Relaxed structures: Fm-3m Au(111) on I-43d Th3P4(110)

15 cells of Au(111) on 2 of Th3P4(110), with [1-32] along [1-1-1]; the film is strained by −0.8% and −2.8% in the plane and +2.5% along its normal. The learned potential PET-MAD placed the film on the substrate, for up to three pairs of terminations. DFT then relaxed up to 6 Å on each side of the interface, with the rest of the substrate held and the rest of the film rigid, and the same atoms of each slab alone.

The interface (Au75P64Th48), relaxed in r2SCAN+rVV10:
187
Lattice="7.4907 0 0 2.4969 14.1245 0 0 0 50.4" pbc="T T F"
P 0.758 3.299 7.377
P 5.752 10.361 7.377
P 4.125 0.648 8.246
Th 7.095 5.726 8.226
P 1.629 7.71 8.246
Th 4.598 12.788 8.226
Th 6.731 1.592 8.94
Th 4.234 8.655 8.94
P 4.274 5.621 9.178
P 9.268 12.684 9.178
Th 2.901 3.058 9.375
Th 7.895 10.12 9.375
P 1.594 0.662 10.374
P 7.871 4.24 10.433
P 6.587 7.724 10.374
P 5.374 11.302 10.433
Th 1.909 6.637 11.118
Th 6.902 13.699 11.118
P 5.282 2.335 11.27
P 2.785 9.397 11.27
Th 5.569 5.275 11.814
Th 3.072 12.338 11.814
P 2.857 4.051 12.393
P 7.851 11.113 12.393
Th 0.604 2.215 12.628
Th 5.598 9.277 12.628
P 2.571 0 13.363
P 6.316 0 13.363
P 3.819 7.062 13.363
P 7.564 7.062 13.363
Th 4.37 2.207 14.128
Th 1.873 9.269 14.128
P 6.634 4.085 14.322
P 4.137 11.147 14.322
Th 1.873 5.297 14.892
Th 6.866 12.359 14.892
P 1.64 2.319 15.462
P 6.634 9.382 15.462
Th 5.618 6.621 15.657
Th 3.121 13.683 15.657
P 5.385 0.658 16.421
P 4.137 4.189 16.421
P 2.889 7.72 16.421
P 9.131 11.251 16.421
Th 6.866 3.09 17.186
Th 4.37 10.152 17.186
P 7.882 5.851 17.38
P 5.385 12.913 17.38
Th 3.121 1.766 17.95
Th 8.115 8.828 17.95
P 0.392 0.554 18.52
P 5.385 7.616 18.52
Th 3.121 5.738 18.715
Th 8.115 12.8 18.715
P 1.322 3.531 19.479
P 5.067 3.531 19.479
P 2.571 10.593 19.479
P 6.316 10.593 19.479
Th 6.866 5.738 20.244
Th 4.37 12.8 20.244
P 4.137 0.554 20.439
P 1.64 7.616 20.439
Th 6.866 1.766 21.008
Th 4.37 8.828 21.008
P 4.137 5.851 21.578
P 9.131 12.913 21.578
Th 3.121 3.09 21.773
Th 8.115 10.152 21.773
P 1.64 0.658 22.537
P 7.882 4.189 22.537
P 6.634 7.72 22.537
P 5.385 11.251 22.537
Th 1.873 6.621 23.302
Th 6.866 13.683 23.302
P 5.385 2.319 23.496
P 2.889 9.382 23.496
Th 5.618 5.297 24.066
Th 3.121 12.359 24.066
P 2.888 4.085 24.636
P 7.882 11.147 24.636
Th 0.624 2.207 24.831
Th 5.618 9.269 24.831
P 2.571 0 25.595
P 6.316 0 25.595
P 3.819 7.062 25.595
P 7.564 7.062 25.595
Th 4.359 2.209 26.364
Th 1.871 9.275 26.356
P 6.62 4.083 26.534
P 4.119 11.142 26.586
Th 1.872 5.299 27.105
Th 6.853 12.345 27.115
P 1.64 2.329 27.744
P 6.544 9.384 27.723
Th 5.635 6.606 27.887
Th 3.147 13.711 27.886
P 5.364 0.687 28.607
P 9.108 11.237 28.619
P 4.099 4.194 28.666
P 2.892 7.76 28.662
Th 6.804 3.139 29.403
P 7.91 5.837 29.541
Th 4.235 10.173 29.551
P 5.432 12.882 29.625
Th 7.999 8.722 30.109
Th 3.094 1.736 30.284
P 0.423 0.638 30.74
Th 8.199 12.873 30.788
Th 3.106 5.807 30.854
P 5.404 7.74 30.948
P 5.051 3.703 31.712
P 2.137 10.42 31.679
Au 1.147 3.542 31.766
Au 5.443 11.985 31.914
Au 6.069 1.593 32.264
Au 7.058 7.463 32.916
Au 2.258 8.309 32.91
Au 4.928 9.418 32.949
Au 0.966 0.29 33.08
Au 3.641 0.475 33.089
Au 7.511 10.486 33.054
Au 6.548 4.64 33.332
Au 3.416 3.365 33.449
Au 1.689 5.692 33.549
Au 4.405 6.595 33.536
Au 3.161 11.562 33.472
Au 8.396 13.2 33.67
Au 1.945 1.353 35.453
Au 8.154 8.828 35.517
Au 6.004 10.748 35.463
Au 7.196 3.171 35.639
Au 4.601 2.161 35.695
Au 4.956 4.976 35.742
Au 7.539 6.031 35.749
Au 5.526 7.966 35.725
Au 3.37 9.751 35.653
Au 6.827 0.433 35.816
Au 2.295 4.1 35.826
Au 2.811 6.993 35.821
Au 8.711 11.562 35.805
Au 3.928 12.671 35.783
Au 6.563 13.512 35.775
Au 5.068 0.696 38.15
Au 7.731 1.637 38.15
Au 2.904 2.579 38.15
Au 5.567 3.521 38.15
Au 8.23 4.462 38.15
Au 3.403 5.404 38.15
Au 6.066 6.346 38.15
Au 8.73 7.287 38.15
Au 3.902 8.229 38.15
Au 6.566 9.17 38.15
Au 9.229 10.112 38.15
Au 4.402 11.054 38.15
Au 7.065 11.995 38.15
Au 9.728 12.937 38.15
Au 4.901 13.879 38.15
Au 0.795 0.068 40.587
Au 3.458 1.009 40.587
Au 6.121 1.951 40.587
Au 1.294 2.892 40.587
Au 3.957 3.834 40.587
Au 6.621 4.776 40.587
Au 1.793 5.717 40.587
Au 4.457 6.659 40.587
Au 7.12 7.601 40.587
Au 2.293 8.542 40.587
Au 4.956 9.484 40.587
Au 7.619 10.425 40.587
Au 2.792 11.367 40.587
Au 5.455 12.309 40.587
Au 8.119 13.25 40.587
Au 6.676 0.388 43.088
Au 1.849 1.33 43.088
Au 4.512 2.271 43.088
Au 7.175 3.213 43.088
Au 2.348 4.155 43.088
Au 5.012 5.096 43.088
Au 7.675 6.038 43.088
Au 2.848 6.98 43.088
Au 5.511 7.921 43.088
Au 8.174 8.863 43.088
Au 3.347 9.805 43.088
Au 6.01 10.746 43.088
Au 8.674 11.688 43.088
Au 3.846 12.629 43.088
Au 6.51 13.571 43.088

The strained slab of Fm-3m Au(111) alone (Au75), relaxed in r2SCAN+rVV10:
75
Lattice="7.4907 0 0 2.4969 14.1245 0 0 0 23.04" pbc="T T F"
Au 0.709 0.082 6.623
Au 3.372 1.023 6.623
Au 6.036 1.965 6.624
Au 1.208 2.907 6.623
Au 3.871 3.848 6.624
Au 6.534 4.79 6.623
Au 1.707 5.731 6.623
Au 4.37 6.673 6.623
Au 7.034 7.615 6.624
Au 2.207 8.556 6.624
Au 4.87 9.498 6.623
Au 7.534 10.44 6.624
Au 2.707 11.382 6.624
Au 5.37 12.323 6.623
Au 8.033 13.264 6.623
Au 6.577 0.429 9.106
Au 1.749 1.371 9.107
Au 4.413 2.312 9.107
Au 7.076 3.254 9.107
Au 2.249 4.196 9.106
Au 4.912 5.137 9.107
Au 7.576 6.079 9.107
Au 2.748 7.02 9.107
Au 5.411 7.962 9.107
Au 8.075 8.904 9.107
Au 3.247 9.845 9.107
Au 5.91 10.787 9.107
Au 8.574 11.729 9.107
Au 3.747 12.671 9.106
Au 6.41 13.612 9.107
Au 4.961 0.755 11.522
Au 7.624 1.697 11.522
Au 2.797 2.638 11.522
Au 5.46 3.58 11.522
Au 8.123 4.522 11.522
Au 3.296 5.463 11.522
Au 5.959 6.405 11.522
Au 8.623 7.347 11.522
Au 3.795 8.288 11.522
Au 6.459 9.23 11.522
Au 9.122 10.171 11.522
Au 4.295 11.113 11.522
Au 6.958 12.055 11.522
Au 9.621 12.996 11.522
Au 4.794 13.938 11.522
Au 0.688 0.127 13.96
Au 3.351 1.069 13.96
Au 6.014 2.01 13.96
Au 1.187 2.952 13.96
Au 3.85 3.893 13.96
Au 6.514 4.835 13.96
Au 1.686 5.777 13.96
Au 4.35 6.718 13.96
Au 7.013 7.66 13.96
Au 2.186 8.602 13.96
Au 4.849 9.543 13.96
Au 7.513 10.485 13.96
Au 2.685 11.427 13.96
Au 5.349 12.368 13.96
Au 8.012 13.31 13.96
Au 6.569 0.448 16.461
Au 1.742 1.389 16.461
Au 4.405 2.331 16.461
Au 7.069 3.272 16.461
Au 2.241 4.214 16.461
Au 4.905 5.156 16.461
Au 7.568 6.097 16.461
Au 2.741 7.039 16.461
Au 5.404 7.981 16.461
Au 8.067 8.922 16.461
Au 3.24 9.864 16.461
Au 5.903 10.806 16.461
Au 8.567 11.747 16.461
Au 3.74 12.689 16.461
Au 6.403 13.63 16.461
